Relaxed structures from a DFT study of an S vacancy near the interface of amorphous HfO2 on monolayer MoS2

They can include metastable forms and reference structures, such as a clean host or a free molecule. Learned potentials proposed many of the starting structures, and made any amorphous part.

A periodic cell (H8Hf46Mo16O96S31, charge -2, net moment 2 μB), relaxed in HSE06+D3(BJ):
197
Lattice="12.6898 0 0 0 10.9897 0 0 0 19.6023" pbc="T T T"
S 1.407 1.413 1.548
S 4.542 1.432 1.531
S 7.732 1.432 1.491
S 10.953 1.432 1.535
S 6.132 4.175 1.522
S 9.367 4.167 1.516
S 12.566 4.211 1.547
S 7.736 6.926 1.488
S 11.009 6.9 1.506
S 2.968 9.62 1.538
S 12.573 9.61 1.511
S 6.14 9.686 1.536
S 9.354 9.691 1.504
S 2.944 4.224 1.587
S 4.467 6.935 1.571
Mo 9.326 0.525 3.032
Mo 7.747 3.267 3.027
Mo 6.153 6.018 3.047
Mo 9.336 6.014 3.025
Mo 10.945 8.742 3.014
Mo 7.744 8.758 3.022
Mo 2.985 0.495 3.08
Mo 6.155 0.524 3.054
Mo 12.513 0.479 3.068
Mo 1.403 3.241 3.103
Mo 4.566 3.257 3.08
Mo 10.94 3.264 3.073
Mo 12.525 5.997 3.129
Mo 1.42 8.729 3.122
Mo 4.574 8.762 3.08
Mo 2.984 5.997 3.174
S 9.343 9.651 4.52
S 1.386 1.383 4.602
S 4.576 1.422 4.607
S 7.743 1.448 4.572
S 10.896 1.411 4.596
S 6.175 4.187 4.574
S 9.327 4.191 4.57
S 12.507 4.166 4.633
S 4.609 6.935 4.63
S 7.753 6.934 4.558
S 10.893 6.933 4.574
S 12.503 9.633 4.583
S 2.998 9.663 4.631
S 6.183 9.679 4.593
S 3.001 4.145 4.662
S 1.401 6.918 4.655
H 9.006 10.117 6.629
H 11.411 7.444 6.744
H 8.935 3.404 7.115
O 2.464 2.051 7.266
O 11.872 10.681 7.296
O 9.117 10.755 7.342
O 12.007 2.582 7.401
H 6.265 5.443 7.397
O 12.147 7.523 7.363
Hf 10.678 1.195 7.483
O 1.552 4.761 7.639
O 6.691 6.294 7.569
O 3.608 6.608 7.668
O 5.294 3.876 7.812
O 4.266 9.794 7.846
O 8.88 2.832 7.894
O 1.868 9.776 7.98
Hf 3.055 0.513 8.32
O 5.133 1.087 8.27
Hf 3.554 4.718 8.272
Hf 1.003 2.856 8.355
O 10.973 5.007 8.357
Hf 12.623 9.289 8.399
O 7.52 8.977 8.498
Hf 0.059 5.829 8.557
Hf 3.211 8.22 8.635
Hf 6.555 2.593 8.652
Hf 5.941 10.219 8.844
O 1.257 7.51 9.083
O 7.459 0.667 9.246
O 1.026 1.114 9.315
Hf 7.163 7.047 9.263
O 10.392 0.741 9.405
O 9.064 6.424 9.443
O 10.675 8.849 9.419
Hf 9.07 10.061 9.385
O 2.931 3.215 9.608
O 7.448 4.38 9.578
Hf 9.575 4.401 9.605
O 5.26 8.075 9.581
O 0.525 4.259 9.903
O 3.674 5.539 10.176
O 3.138 0.175 10.329
O 12.161 6.547 10.447
O 0.411 9.705 10.363
O 5.926 2.528 10.527
O 11.069 3.196 10.597
O 3.026 8.289 10.76
O 5.76 10.561 10.781
Hf 10.184 7.352 10.935
O 8.42 8.536 10.858
O 8.52 2.631 11.024
O 6.455 6.211 11.089
Hf 1.144 0.517 11.198
Hf 0.842 7.939 11.18
Hf 10.273 1.556 11.302
Hf 4.583 6.969 11.295
O 8.844 10.922 11.306
Hf 7.075 1.055 11.426
O 10.228 5.344 11.378
Hf 2.918 4 11.463
Hf 6.815 4.146 11.563
Hf 12.166 4.677 11.631
Hf 4.011 10.188 11.86
O 1.476 5.424 11.974
O 1.77 2.296 12.108
O 11.613 8.253 12.128
O 12.014 0.762 12.183
O 4.859 4.229 12.296
O 5.19 8.594 12.491
O 2.051 10.24 12.494
Hf 8.242 9.296 12.764
O 6.842 2.421 13.046
O 8.168 4.673 13.039
O 9.257 7.398 12.995
O 1.496 7.884 13.034
O 4.533 0.614 13.053
O 3.737 6.534 13.138
O 7.115 10.874 13.182
O 9.789 1.694 13.289
O 12.296 3.596 13.368
O 9.936 9.832 13.515
O 2.756 4.033 13.691
O 12.177 6.164 13.668
Hf 1.762 6.077 13.994
Hf 11.162 0.364 14.128
Hf 1.298 2.604 14.145
Hf 11.033 7.951 14.06
O 6.006 5.959 14.185
Hf 8.52 3.017 14.288
Hf 5.003 7.745 14.336
Hf 8.04 6.288 14.401
O 7.165 8.313 14.388
Hf 1.584 9.452 14.388
Hf 5.888 0.892 14.456
Hf 4.616 4.484 14.451
O 12.238 9.597 14.522
O 1.678 0.539 14.665
O 3.537 9.097 14.842
O 4.765 2.505 15.125
O 9.989 6.185 15.137
Hf 11.554 4.791 15.181
O 12.421 1.762 15.331
O 0.921 4.569 15.332
O 10.177 3.28 15.441
O 1.316 7.541 15.377
O 7.512 1.791 15.545
O 7.798 4.537 15.508
O 3.419 5.854 15.472
O 5.69 10.304 15.671
O 10.173 0.532 15.797
O 9.936 8.708 15.869
O 2.23 2.594 16.103
O 5.225 7.809 16.354
O 11.972 6.526 16.452
O 7.833 6.934 16.469
O 5.267 4.521 16.567
Hf 7.052 8.891 16.608
O 1.624 9.679 16.635
Hf 1.261 0.722 16.71
Hf 3.881 9.516 16.851
Hf 11.208 2.083 17.03
Hf 4.207 2.463 17.087
O 11.815 4.072 17.148
Hf 10.162 7.123 17.122
O 8.061 10.525 17.138
O 3.32 0.534 17.277
Hf 1.198 3.987 17.305
Hf 7.191 5.07 17.337
Hf 0.807 7.731 17.254
O 12.055 0.127 17.386
Hf 10.243 10.192 17.353
Hf 7.719 1.543 17.525
Hf 3.782 5.992 17.456
O 3.032 7.915 17.773
O 5.773 1.598 17.892
O 1.609 5.929 17.856
O 11.594 8.479 17.911
O 0.521 2.208 17.99
O 3.224 4.006 18.017
O 7.825 3.43 18.108
O 5.628 9.401 18.137
O 9.729 1.258 18.166
O 9.143 5.665 18.21
O 8.943 8.524 18.24
O 5.644 6.044 18.5
H 5.819 10.161 18.694
H 9.496 4.955 18.754
H 8.826 8.407 19.187
H 5.745 6.588 19.288

A periodic cell (H8Hf46Mo16O96S31, charge -2), relaxed in HSE06+D3(BJ):
197
Lattice="12.6898 0 0 0 10.9897 0 0 0 19.6023" pbc="T T T"
S 1.416 1.388 1.541
S 4.542 1.38 1.538
S 7.732 1.392 1.498
S 10.959 1.408 1.535
S 6.14 4.135 1.534
S 9.376 4.138 1.509
S 7.736 6.897 1.497
S 10.985 6.929 1.469
S 12.518 9.569 1.484
S 9.341 9.661 1.522
S 2.979 4.205 1.606
S 12.588 4.24 1.566
S 4.47 6.874 1.591
S 2.937 9.541 1.559
S 6.128 9.633 1.55
Mo 9.331 0.497 3.039
Mo 7.76 3.231 3.03
Mo 9.348 5.987 3.019
Mo 7.74 8.723 3.041
Mo 10.928 8.719 3.04
Mo 2.97 0.444 3.079
Mo 12.523 0.448 3.058
Mo 6.152 0.475 3.061
Mo 1.435 3.217 3.102
Mo 4.58 3.207 3.094
Mo 10.954 3.256 3.065
Mo 6.168 5.975 3.065
Mo 12.525 6.114 3.088
Mo 1.315 8.601 3.068
Mo 4.574 8.693 3.097
Mo 3.029 5.95 3.234
S 9.33 9.632 4.544
S 1.389 1.354 4.598
S 4.568 1.36 4.612
S 7.745 1.413 4.575
S 10.915 1.399 4.588
S 6.194 4.136 4.588
S 9.346 4.162 4.564
S 12.527 4.202 4.591
S 7.771 6.891 4.568
S 10.902 6.887 4.582
S 2.937 9.58 4.598
S 6.17 9.636 4.61
S 12.533 9.601 4.579
S 3.019 4.085 4.679
S 1.416 6.869 4.671
S 4.642 6.889 4.662
H 8.998 10.13 6.631
H 11.394 7.452 6.761
H 8.936 3.414 7.113
O 2.459 2.06 7.263
O 11.869 10.686 7.285
O 9.113 10.768 7.343
O 12.004 2.592 7.396
H 6.262 5.454 7.399
O 12.142 7.534 7.364
Hf 10.678 1.204 7.479
O 1.552 4.772 7.638
O 6.688 6.306 7.57
O 3.604 6.62 7.668
O 5.292 3.889 7.813
O 4.264 9.807 7.843
O 8.879 2.842 7.894
O 1.865 9.79 7.98
Hf 3.054 0.526 8.318
O 5.132 1.1 8.269
Hf 3.552 4.729 8.272
Hf 0.999 2.868 8.35
O 10.972 5.019 8.355
Hf 12.621 9.301 8.397
O 7.519 8.988 8.497
Hf 0.058 5.839 8.557
Hf 3.209 8.233 8.633
Hf 6.554 2.605 8.65
Hf 5.939 10.231 8.841
O 1.255 7.523 9.08
O 7.458 0.679 9.246
O 1.022 1.126 9.313
Hf 7.161 7.06 9.263
O 10.395 0.75 9.402
O 9.063 6.436 9.442
O 10.673 8.859 9.417
Hf 9.069 10.072 9.384
O 2.929 3.226 9.606
O 7.447 4.391 9.577
Hf 9.574 4.412 9.603
O 5.258 8.088 9.579
O 0.523 4.27 9.901
O 3.673 5.55 10.177
O 3.136 0.187 10.327
O 12.161 6.559 10.447
O 0.408 9.718 10.361
O 5.925 2.54 10.525
O 11.068 3.207 10.594
O 3.024 8.301 10.758
O 5.758 10.573 10.778
Hf 10.183 7.363 10.934
O 8.419 8.547 10.857
O 8.52 2.642 11.021
O 6.453 6.222 11.088
Hf 1.143 0.529 11.195
Hf 0.84 7.953 11.178
Hf 10.273 1.567 11.299
Hf 4.581 6.982 11.293
O 8.844 10.933 11.304
Hf 7.074 1.067 11.424
O 10.228 5.355 11.377
Hf 2.919 4.009 11.462
Hf 6.814 4.158 11.562
Hf 12.165 4.688 11.629
Hf 4.009 10.2 11.858
O 1.476 5.433 11.973
O 1.769 2.306 12.107
O 11.611 8.265 12.126
O 12.014 0.774 12.181
O 4.859 4.24 12.295
O 5.188 8.606 12.491
O 2.049 10.25 12.491
Hf 8.241 9.306 12.764
O 6.842 2.432 13.043
O 8.167 4.685 13.037
O 9.256 7.409 12.994
O 1.495 7.894 13.032
O 4.531 0.626 13.05
O 3.738 6.546 13.138
O 7.113 10.885 13.179
O 9.788 1.706 13.287
O 12.296 3.606 13.367
O 9.935 9.844 13.512
O 2.756 4.044 13.69
O 12.176 6.175 13.667
Hf 1.761 6.088 13.992
Hf 11.161 0.376 14.125
Hf 1.298 2.615 14.144
Hf 11.033 7.962 14.058
O 6.005 5.972 14.186
Hf 8.52 3.029 14.286
Hf 5.004 7.757 14.336
Hf 8.039 6.299 14.401
O 7.165 8.324 14.388
Hf 1.583 9.463 14.386
Hf 5.888 0.903 14.453
Hf 4.616 4.496 14.451
O 12.237 9.609 14.519
O 1.678 0.549 14.662
O 3.535 9.106 14.84
O 4.765 2.515 15.124
O 9.988 6.196 15.136
Hf 11.554 4.801 15.18
O 12.421 1.773 15.329
O 0.921 4.579 15.331
O 10.176 3.29 15.44
O 1.313 7.552 15.375
O 7.511 1.802 15.542
O 7.797 4.548 15.508
O 3.417 5.864 15.472
O 5.689 10.311 15.662
O 10.173 0.543 15.795
O 9.938 8.718 15.865
O 2.23 2.604 16.102
O 5.224 7.82 16.357
O 11.971 6.533 16.453
O 7.832 6.947 16.469
O 5.266 4.531 16.564
Hf 7.048 8.903 16.609
O 1.623 9.689 16.633
Hf 1.26 0.732 16.707
Hf 3.877 9.525 16.849
Hf 11.209 2.093 17.029
Hf 4.207 2.473 17.086
O 11.815 4.081 17.147
Hf 10.162 7.134 17.12
O 8.061 10.536 17.134
O 3.319 0.544 17.275
Hf 1.198 3.997 17.304
Hf 7.19 5.081 17.337
Hf 0.807 7.74 17.252
Hf 10.244 10.201 17.349
O 12.055 0.138 17.384
Hf 7.721 1.554 17.521
Hf 3.781 6.001 17.457
O 3.031 7.925 17.772
O 5.774 1.602 17.889
O 1.61 5.938 17.856
O 11.596 8.491 17.905
O 0.521 2.217 17.989
O 3.224 4.014 18.016
O 7.821 3.44 18.108
O 5.622 9.434 18.134
O 9.729 1.269 18.164
O 9.145 5.672 18.207
O 8.946 8.536 18.239
O 5.643 6.048 18.502
H 9.499 4.958 18.745
H 5.808 10.221 18.652
H 8.839 8.421 19.187
H 5.729 6.556 19.316

A periodic cell (H8Hf46Mo16O96S31, charge -3, net moment 1 μB), relaxed in HSE06+D3(BJ):
197
Lattice="12.6898 0 0 0 10.9897 0 0 0 19.6023" pbc="T T T"
S 1.442 1.468 1.533
S 4.572 1.499 1.522
S 7.766 1.499 1.478
S 10.992 1.489 1.527
S 6.168 4.235 1.521
S 9.405 4.225 1.517
S 4.518 7.01 1.544
S 7.774 6.997 1.47
S 11.03 6.963 1.474
S 3.02 9.666 1.513
S 12.601 9.65 1.491
S 6.181 9.765 1.523
S 9.387 9.758 1.479
S 2.989 4.32 1.603
S 12.585 4.291 1.557
Mo 6.191 0.594 3.043
Mo 9.358 0.584 3.018
Mo 7.784 3.329 3.022
Mo 6.198 6.089 3.036
Mo 9.362 6.082 3.016
Mo 7.782 8.831 3.006
Mo 10.953 8.79 2.999
Mo 3.017 0.546 3.061
Mo 12.552 0.526 3.051
Mo 1.436 3.299 3.085
Mo 4.6 3.321 3.077
Mo 10.973 3.318 3.073
Mo 12.494 6.084 3.142
Mo 1.464 8.748 3.079
Mo 4.642 8.817 3.07
Mo 3.078 6.108 3.187
S 7.788 7.005 4.546
S 9.373 9.715 4.509
S 1.422 1.436 4.58
S 4.603 1.479 4.595
S 7.78 1.51 4.562
S 10.933 1.455 4.591
S 3.027 4.213 4.646
S 12.547 4.221 4.618
S 6.211 4.251 4.566
S 9.361 4.251 4.566
S 1.429 6.965 4.636
S 4.681 7.007 4.634
S 10.893 7.003 4.577
S 3.032 9.707 4.604
S 12.546 9.667 4.553
S 6.23 9.752 4.586
H 8.992 10.111 6.614
H 11.459 7.43 6.687
H 8.905 3.386 7.111
O 2.463 2.04 7.288
O 9.106 10.728 7.347
O 11.867 10.668 7.312
O 11.989 2.569 7.437
H 6.263 5.434 7.366
O 12.145 7.503 7.369
Hf 10.666 1.178 7.457
O 6.686 6.276 7.578
O 1.539 4.741 7.653
O 3.607 6.581 7.676
O 5.287 3.85 7.821
O 8.856 2.823 7.898
O 4.257 9.77 7.859
O 1.859 9.752 7.993
Hf 3.047 0.49 8.323
O 5.124 1.064 8.28
Hf 3.544 4.69 8.262
Hf 0.994 2.837 8.367
O 10.962 4.987 8.37
Hf 12.615 9.268 8.398
O 7.511 8.954 8.51
Hf 0.047 5.811 8.556
Hf 3.202 8.193 8.639
Hf 6.549 2.572 8.654
Hf 5.933 10.197 8.848
O 1.252 7.482 9.095
O 7.449 0.645 9.253
O 1.02 1.092 9.325
Hf 7.153 7.025 9.269
O 10.369 0.733 9.395
O 10.667 8.831 9.429
Hf 9.063 10.044 9.382
O 9.054 6.403 9.451
O 2.924 3.198 9.619
O 7.436 4.361 9.59
Hf 9.563 4.379 9.609
O 5.25 8.05 9.588
O 0.519 4.24 9.918
O 3.662 5.521 10.177
O 3.131 0.156 10.336
O 12.147 6.528 10.449
O 0.404 9.681 10.369
O 5.919 2.504 10.533
O 11.057 3.178 10.606
O 3.017 8.27 10.767
O 5.753 10.537 10.787
Hf 10.173 7.334 10.941
O 8.41 8.515 10.866
O 8.509 2.608 11.028
O 6.445 6.188 11.099
Hf 1.136 0.494 11.204
Hf 0.832 7.915 11.186
Hf 10.263 1.532 11.298
Hf 4.572 6.945 11.298
O 8.834 10.899 11.31
Hf 7.066 1.032 11.433
O 10.216 5.325 11.386
Hf 2.901 3.987 11.463
Hf 6.803 4.123 11.57
Hf 12.152 4.66 11.635
Hf 4.002 10.165 11.864
O 1.461 5.416 11.98
O 1.758 2.275 12.114
O 11.603 8.229 12.137
O 12.003 0.74 12.183
O 4.843 4.206 12.297
O 5.178 8.572 12.496
O 2.045 10.221 12.503
Hf 8.23 9.271 12.772
O 8.158 4.647 13.045
O 9.247 7.375 13.004
O 1.486 7.868 13.043
O 4.528 0.582 13.065
O 6.83 2.397 13.054
O 3.723 6.512 13.139
O 7.107 10.852 13.194
O 9.777 1.672 13.29
O 12.286 3.58 13.373
O 9.925 9.809 13.519
O 2.74 4.017 13.695
O 12.166 6.147 13.679
Hf 1.748 6.06 14.003
Hf 11.149 0.344 14.133
Hf 11.02 7.931 14.072
Hf 1.284 2.585 14.152
O 5.993 5.934 14.181
Hf 8.506 2.99 14.301
Hf 4.989 7.72 14.342
Hf 8.026 6.263 14.408
O 7.151 8.286 14.391
Hf 1.577 9.433 14.399
Hf 5.88 0.865 14.473
Hf 4.602 4.462 14.455
O 12.228 9.578 14.525
O 1.665 0.52 14.67
O 3.529 9.079 14.855
O 4.748 2.48 15.122
O 9.975 6.161 15.145
Hf 11.541 4.771 15.189
O 12.406 1.745 15.332
O 0.909 4.553 15.341
O 10.165 3.258 15.443
O 1.301 7.524 15.386
O 7.78 4.513 15.512
O 3.409 5.839 15.473
O 7.5 1.765 15.56
O 5.679 10.283 15.697
O 10.164 0.507 15.801
O 9.922 8.682 15.874
O 2.21 2.577 16.107
O 5.214 7.781 16.349
O 11.959 6.508 16.459
O 7.82 6.904 16.469
O 5.25 4.496 16.561
Hf 7.047 8.858 16.634
O 1.613 9.661 16.642
Hf 1.248 0.703 16.716
Hf 3.88 9.499 16.87
Hf 11.193 2.06 17.037
Hf 4.19 2.45 17.089
O 11.798 4.052 17.15
Hf 10.148 7.101 17.132
O 8.057 10.501 17.126
O 3.308 0.516 17.275
Hf 1.181 3.97 17.317
Hf 7.18 5.043 17.349
Hf 0.794 7.715 17.266
O 12.044 0.106 17.383
Hf 10.23 10.171 17.368
Hf 7.697 1.509 17.549
Hf 3.77 5.974 17.463
O 3.019 7.894 17.77
O 5.753 1.6 17.889
O 1.594 5.913 17.855
O 11.575 8.465 17.909
O 0.502 2.187 17.989
O 3.206 3.991 18.014
O 7.83 3.4 18.094
O 5.626 9.323 18.15
O 9.719 1.225 18.167
O 9.123 5.647 18.215
O 8.911 8.5 18.239
O 5.629 6.015 18.497
H 9.464 4.98 18.821
H 5.816 9.882 18.913
H 8.784 8.347 19.181
H 5.692 6.512 19.323

A periodic cell (H8Hf46Mo16O96S31, charge +1, net moment 1 μB), relaxed in HSE06+D3(BJ):
197
Lattice="12.6898 0 0 0 10.9897 0 0 0 19.6023" pbc="T T T"
S 7.691 1.191 1.537
S 6.101 3.959 1.538
S 9.303 3.951 1.524
S 7.692 6.714 1.537
S 10.946 6.702 1.543
S 1.371 1.242 1.579
S 4.518 1.208 1.569
S 10.893 1.21 1.557
S 2.924 4.004 1.609
S 12.509 3.996 1.564
S 4.46 6.713 1.614
S 2.939 9.434 1.594
S 6.089 9.431 1.6
S 9.319 9.447 1.592
S 12.518 9.426 1.557
Mo 9.296 5.793 3.049
Mo 2.942 0.305 3.118
Mo 6.109 0.292 3.103
Mo 9.291 0.304 3.085
Mo 12.474 0.294 3.093
Mo 4.533 3.044 3.102
Mo 7.703 3.041 3.052
Mo 1.36 3.078 3.138
Mo 10.891 3.057 3.074
Mo 6.119 5.788 3.083
Mo 12.47 5.784 3.116
Mo 7.701 8.519 3.099
Mo 10.938 8.514 3.09
Mo 1.371 8.552 3.129
Mo 2.959 5.781 3.165
Mo 4.501 8.523 3.15
S 1.34 1.216 4.644
S 4.535 1.217 4.65
S 7.701 1.227 4.615
S 10.866 1.229 4.613
S 6.142 3.954 4.612
S 9.286 3.967 4.59
S 1.357 6.71 4.608
S 7.721 6.686 4.615
S 10.873 6.669 4.618
S 9.317 9.43 4.593
S 12.504 9.458 4.641
S 2.983 3.969 4.689
S 12.436 3.992 4.654
S 4.552 6.667 4.681
S 6.124 9.447 4.656
S 2.915 9.466 4.681
H 9.069 10.13 6.688
H 9.031 3.443 7.145
H 11.161 7.474 7.094
O 2.445 2.064 7.193
O 11.866 10.689 7.24
O 12.044 2.602 7.304
O 9.13 10.835 7.335
O 12.082 7.561 7.353
H 6.275 5.487 7.457
O 6.696 6.356 7.544
Hf 10.71 1.226 7.563
O 1.567 4.812 7.591
O 3.592 6.683 7.617
O 5.295 3.944 7.786
O 4.274 9.854 7.81
O 8.948 2.85 7.904
O 1.871 9.829 7.943
O 5.135 1.146 8.247
Hf 3.058 0.565 8.31
Hf 1.016 2.904 8.32
Hf 3.567 4.795 8.282
O 10.98 5.055 8.322
Hf 12.627 9.332 8.407
O 7.53 9.041 8.477
Hf 0.07 5.869 8.559
Hf 3.218 8.283 8.626
Hf 6.551 2.646 8.661
Hf 5.944 10.278 8.841
O 1.254 7.573 9.039
O 7.468 0.731 9.237
O 1.023 1.168 9.287
Hf 7.173 7.114 9.256
O 10.456 0.746 9.448
O 9.072 6.478 9.428
O 10.672 8.889 9.393
Hf 9.07 10.108 9.407
O 2.931 3.266 9.564
O 7.46 4.424 9.553
Hf 9.586 4.454 9.599
O 5.263 8.14 9.562
O 0.53 4.306 9.868
O 3.684 5.597 10.162
O 3.138 0.222 10.31
O 12.174 6.594 10.436
O 0.418 9.757 10.352
O 5.92 2.592 10.523
O 11.081 3.241 10.575
O 3.025 8.333 10.745
O 8.426 8.593 10.846
O 5.766 10.624 10.771
Hf 10.192 7.399 10.932
O 8.527 2.692 11.026
O 6.462 6.27 11.066
Hf 1.144 0.574 11.184
Hf 0.852 7.987 11.171
Hf 10.28 1.619 11.324
Hf 4.589 7.03 11.293
O 8.847 10.984 11.308
Hf 7.075 1.118 11.428
Hf 2.931 4.04 11.449
O 10.241 5.391 11.367
Hf 6.827 4.212 11.554
Hf 12.18 4.72 11.621
O 1.494 5.47 11.949
Hf 4.018 10.256 11.855
O 1.779 2.353 12.087
O 11.622 8.309 12.113
O 12.028 0.822 12.193
O 4.87 4.304 12.286
O 5.196 8.656 12.479
O 2.058 10.306 12.484
Hf 8.259 9.363 12.759
O 4.545 0.696 13.03
O 6.849 2.491 13.04
O 8.171 4.744 13.038
O 9.267 7.461 12.986
O 1.503 7.941 13.022
O 3.754 6.597 13.146
O 7.123 10.937 13.178
O 9.802 1.757 13.301
O 12.307 3.645 13.359
O 9.954 9.895 13.514
O 2.771 4.086 13.672
O 12.193 6.217 13.651
Hf 1.773 6.13 13.976
Hf 11.053 8.011 14.044
Hf 11.182 0.42 14.13
Hf 1.316 2.657 14.135
O 6.016 6.025 14.206
Hf 8.536 3.089 14.279
Hf 5.021 7.816 14.327
Hf 5.895 0.967 14.437
Hf 4.627 4.543 14.436
Hf 8.053 6.356 14.397
O 7.179 8.386 14.386
Hf 1.599 9.512 14.374
O 12.254 9.652 14.529
O 1.698 0.599 14.666
O 3.555 9.166 14.831
O 4.788 2.58 15.136
O 10.001 6.253 15.13
Hf 11.569 4.852 15.166
O 12.446 1.824 15.342
O 0.933 4.622 15.317
O 10.189 3.346 15.448
O 1.356 7.595 15.366
O 7.52 1.867 15.533
O 7.822 4.608 15.52
O 3.42 5.88 15.479
O 5.704 10.381 15.663
O 10.189 0.607 15.806
O 9.954 8.783 15.873
O 2.261 2.657 16.105
O 11.989 6.599 16.426
O 5.239 7.883 16.359
O 7.846 7.018 16.479
O 5.282 4.581 16.614
Hf 7.066 8.986 16.569
O 1.643 9.737 16.635
Hf 1.281 0.783 16.709
Hf 3.887 9.576 16.837
Hf 11.228 2.153 17.025
Hf 4.23 2.524 17.095
Hf 10.177 7.186 17.103
O 11.834 4.142 17.154
Hf 0.824 7.786 17.231
O 8.078 10.602 17.164
O 3.336 0.595 17.299
Hf 1.22 4.049 17.285
Hf 7.194 5.15 17.325
Hf 10.263 10.255 17.334
O 12.071 0.195 17.413
Hf 3.795 6.047 17.443
Hf 7.746 1.632 17.497
O 3.062 7.977 17.802
O 5.8 1.641 17.925
O 1.621 5.987 17.876
O 11.621 8.523 17.938
O 0.552 2.279 18.01
O 7.806 3.515 18.15
O 3.243 4.061 18.058
O 5.645 9.53 18.141
O 9.741 1.359 18.186
O 9.177 5.73 18.232
O 8.983 8.592 18.25
O 5.662 6.196 18.532
H 5.827 10.419 18.473
H 9.551 4.914 18.572
H 5.825 7.066 18.904
H 8.897 8.486 19.198
